Relaxed surfaces of MnAu8 (I4/mmm)

Miller indices refer to the conventional cell with roughly a = 8.8 Å, c = 4.1 Å. A slab's termination, or an adsorbate's site, needn't be the most stable one. Unless it was free, the lattice is the bulk crystal's, which may come from another functional.

A (301) slab (64 Au and 8 Mn atoms), relaxed in r2SCAN:
72
Lattice="8.7087 0 0 -0.0101 15.0992 0 0 0 21.4507" pbc="T T F"
Au 0.004 1.639 7.126
Au 5.725 1.658 7.127
Au 1.447 4.146 7.146
Au 4.293 4.128 7.13
Au 2.899 6.709 7.141
Au 5.774 6.735 7.132
Au 8.665 6.734 7.146
Au 1.365 9.207 7.127
Au 4.353 9.188 7.126
Au 5.797 11.696 7.146
Au 8.643 11.677 7.13
Au 1.415 14.284 7.132
Au 4.306 14.284 7.146
Au 7.249 14.258 7.141
Mn 2.879 1.662 7.199
Au 7.241 4.184 7.179
Mn 7.228 9.211 7.199
Au 2.881 11.733 7.179
Au 2.853 0.009 9.523
Au 1.431 2.467 9.52
Au 4.331 2.502 9.54
Au 7.267 2.478 9.543
Au 5.775 5.061 9.54
Mn 4.338 7.54 9.467
Au 7.202 7.559 9.523
Au 2.907 10.027 9.543
Au 5.781 10.017 9.52
Au 8.681 10.051 9.54
Au 1.416 12.611 9.54
Mn 8.687 15.09 9.467
Au 0.019 5.046 9.585
Au 2.883 5.073 9.581
Au 1.472 7.516 9.581
Au 4.369 12.595 9.585
Au 7.232 12.622 9.581
Au 5.821 15.066 9.581
Au 1.43 0.829 11.866
Au 4.383 0.814 11.911
Au 7.276 0.803 11.87
Au 0.018 3.408 11.931
Au 2.892 3.398 11.908
Au 5.827 3.374 11.911
Au 4.327 5.909 11.87
Au 7.305 5.866 11.928
Au 0.024 8.364 11.911
Au 2.916 8.352 11.87
Au 5.78 8.379 11.866
Au 1.468 10.923 11.911
Au 7.241 10.947 11.908
Au 4.368 10.958 11.931
Au 2.946 13.416 11.928
Au 8.677 13.459 11.87
Mn 1.461 5.885 11.984
Mn 5.811 13.434 11.984
Au 0.002 1.729 14.305
Au 2.918 1.692 14.272
Au 5.865 1.748 14.32
Au 1.446 4.237 14.324
Au 4.434 4.218 14.323
Mn 7.28 4.214 14.251
Au 0.025 6.69 14.319
Au 2.9 6.716 14.309
Au 5.843 6.691 14.305
Au 7.267 9.241 14.272
Au 1.506 9.297 14.32
Au 4.352 9.279 14.305
Au 0.074 11.767 14.323
Mn 2.921 11.763 14.251
Au 5.795 11.786 14.324
Au 1.483 14.24 14.305
Au 4.374 14.24 14.319
Au 7.249 14.266 14.309

A (301) slab with O added as an adsorbate (64 Au, 8 Mn and 1 O atoms), relaxed in r2SCAN with the first 36 atoms held:
73
Lattice="8.7087 0 0 -0.0101 15.0992 0 0 0 21.4507" pbc="T T F"
Au 0.004 1.639 5.876
Mn 2.879 1.662 5.949
Au 5.725 1.658 5.877
Au 1.447 4.146 5.896
Au 4.293 4.128 5.88
Au 7.241 4.184 5.929
Au 2.899 6.709 5.891
Au 5.774 6.735 5.882
Au 8.665 6.734 5.896
Au 1.365 9.207 5.877
Au 4.353 9.188 5.876
Mn 7.228 9.211 5.949
Au 2.881 11.733 5.929
Au 5.797 11.696 5.896
Au 8.643 11.677 5.88
Au 1.415 14.284 5.882
Au 4.306 14.284 5.896
Au 7.249 14.258 5.891
Mn 4.338 7.54 8.217
Mn 8.687 15.09 8.217
Au 2.853 0.009 8.273
Au 1.431 2.467 8.27
Au 4.331 2.502 8.29
Au 7.267 2.478 8.293
Au 0.019 5.046 8.335
Au 2.883 5.073 8.331
Au 5.775 5.061 8.29
Au 1.472 7.516 8.331
Au 7.202 7.559 8.273
Au 2.907 10.027 8.293
Au 5.781 10.017 8.27
Au 8.681 10.051 8.29
Au 1.416 12.611 8.29
Au 4.369 12.595 8.335
Au 7.232 12.622 8.331
Au 5.821 15.066 8.331
Au 1.403 0.833 10.615
Au 2.886 3.402 10.638
Au 4.336 5.937 10.6
Au 2.908 8.369 10.622
Au 5.783 8.397 10.613
Au 8.666 13.462 10.609
Au 4.403 0.812 10.658
Au 7.264 0.831 10.666
Au 0.002 3.411 10.723
Au 5.838 3.386 10.692
Mn 1.458 5.902 10.707
Au 7.31 5.864 10.706
Au 0.014 8.372 10.652
Au 1.459 10.925 10.661
Au 4.366 10.964 10.683
Au 7.241 10.954 10.666
Au 2.937 13.414 10.661
Mn 5.798 13.431 10.715
Au 2.909 1.654 12.968
Au 1.488 4.326 13
Au 4.377 4.309 12.986
Au 5.835 6.752 13.047
Au 7.273 9.256 13.034
Mn 2.919 11.759 13.007
Au 1.476 14.188 13.041
Au 7.244 14.187 13.007
Au 0.183 1.623 13.09
Au 5.649 1.655 13.086
Mn 7.279 4.311 13.098
Au 0.036 6.751 13.061
Au 2.91 6.795 13.067
Au 1.506 9.31 13.079
Au 4.353 9.297 13.066
Au 0.084 11.738 13.098
Au 5.782 11.753 13.09
Au 4.373 14.189 13.053
O 7.277 2.726 14.057
